Relaxed structures from a DFT study of Hf on Si's site next to interstitial F in SiO2 (P3221)

They can include metastable forms, forms that only their symmetry keeps from distorting, and reference structures, such as a clean host or a free molecule. Many lattices were held, and may come from another functional. Learned potentials proposed many of the starting structures, and made any amorphous part.

A supercell with the defect (1 F, 1 Hf, 96 O and 47 Si atoms, charge -1), relaxed in r2SCAN:
145
Lattice="-12.2981 4.2602 0 -2.4596 -12.7805 0 7.3788 4.2602 10.8321" pbc="T T T"
Si -6.051 -2.015 0.098
Si -1.196 -1.979 0.066
Si -11.035 -1.948 0.095
O -2.129 -6.163 0.528
O -4.62 -10.291 0.579
O -12.01 -6.024 0.642
O -11.995 2.596 0.563
O -7.071 -5.994 0.66
O -9.552 -1.711 0.683
O -7.057 2.507 0.683
O -4.625 -1.783 0.81
O -9.542 1.78 1.043
O -2.181 -11.08 1.105
O -9.529 -6.76 1.138
O -4.612 -6.783 1.133
O -4.606 1.743 1.11
O -7.105 -2.574 1.187
O -12.005 -2.492 1.268
O -2.137 -2.472 1.28
Si -3.645 -10.85 1.744
Si -11.006 1.98 1.707
Si -1.238 -6.658 1.792
Si -10.991 -6.552 1.781
Si -6.052 -6.516 1.804
Si -8.555 -2.267 1.827
Si -6.039 1.975 1.817
Si -3.575 -2.23 1.965
O -1.735 -8.116 2.302
O -11.589 0.614 2.256
O -11.497 -7.954 2.384
O -6.583 -7.897 2.447
O -9.127 -3.639 2.448
O -1.738 0.559 2.387
O -6.543 0.595 2.485
O -4.029 -3.645 2.594
O 1.416 -1.197 2.915
O -3.6 -9.789 2.959
O -1.409 -5.65 3.02
O -10.927 -5.471 2.977
O -5.94 -5.408 2.974
O -8.424 -1.158 2.985
O -5.944 3.088 2.987
O -3.567 -1.095 3.122
Si -2.648 -8.627 3.538
Si -7.524 -8.501 3.615
Si -10.025 -4.3 3.618
Si -7.501 -0.02 3.641
Si -9.974 4.217 3.554
Si -4.994 -4.316 3.698
Si -2.645 0.123 3.662
Hf -0.351 -4.231 3.851
O -3.603 -7.477 4.143
O -1.238 -2.467 4.058
O -8.501 -7.363 4.203
O 1.381 1.105 4.188
O -3.605 1.332 4.163
O -10.997 -3.242 4.321
O -5.932 -3.174 4.346
O -8.409 1.148 4.274
O -1.705 -9.196 4.721
O 1.305 -4.923 4.671
O -9.024 3.652 4.735
O -9.033 -4.886 4.753
O -6.607 -0.671 4.821
O -4.093 -5.007 4.851
O -4.163 3.757 4.852
O -1.733 -0.186 4.973
Si -3.635 -6.46 5.403
Si -8.544 -6.272 5.397
Si 1.476 -6.308 5.417
Si -1.172 -1.652 5.431
Si 1.289 2.209 5.364
Si -8.519 2.283 5.416
Si -3.626 2.346 5.428
Si -5.999 -2.015 5.469
F -0.945 -4.359 5.753
O -9.326 -2.076 6.018
O -4.54 -1.663 6.049
O 0.346 -1.603 6.016
O 2.739 2.465 6.024
O -2.214 -6.457 6.117
O -7.098 -6.043 6.062
O -7.07 2.542 6.079
O -2.172 2.568 6.087
O -4.702 -6.965 6.504
O 0.281 1.698 6.521
O 0.424 -6.652 6.604
O 2.76 -2.438 6.581
O -4.617 1.791 6.586
O -7.093 6.001 6.551
O -6.884 -2.562 6.71
O -2.077 -2.169 6.674
Si -6.085 -6.559 7.212
Si -1.056 -6.536 7.228
Si 1.287 -2.185 7.197
Si -6.077 2.015 7.239
Si -1.138 2.037 7.214
Si 3.75 1.997 7.192
Si -8.389 -2.406 7.268
Si -3.565 -2.122 7.254
O -4.041 -3.551 7.835
O 0.788 -3.568 7.847
O -6.606 0.616 7.848
O 3.249 0.622 7.863
O -1.709 0.714 7.934
O -4.209 4.917 7.95
O -1.358 -7.925 8.028
O -8.89 -3.765 7.975
O -5.873 -5.384 8.296
O -1.118 -5.353 8.34
O 3.825 3.139 8.33
O -0.931 3.181 8.334
O 3.85 -5.465 8.351
O 1.347 -1.09 8.394
O -6.032 3.111 8.426
O -3.618 -1.043 8.46
Si 2.299 -8.534 9.034
Si -4.978 -4.225 8.967
Si -0.17 -4.214 8.971
Si -7.546 -0.035 8.993
Si 2.324 0.013 9.039
Si -2.642 0.078 9.088
Si -5.142 4.278 9.1
Si 0.005 4.28 9.055
O 1.373 -7.329 9.572
O 3.762 -3.179 9.609
O -5.96 -3.127 9.631
O -1.081 -3.059 9.64
O -0.96 5.453 9.604
O 1.447 1.177 9.723
O -6.105 5.406 9.736
O -3.581 1.204 9.75
O 0.753 -4.853 10.15
O -4.034 -4.834 10.128
O 3.27 -0.652 10.167
O -6.61 -0.64 10.165
O -1.681 -0.567 10.22
O 0.791 3.636 10.317
O 5.551 3.633 10.292
O -4.204 3.676 10.267
Si 1.291 -6.241 10.768
Si 3.76 -2.06 10.777
Si -6.076 -2.022 10.805
Si -1.145 -1.964 10.824
Si -1.1 6.55 10.784
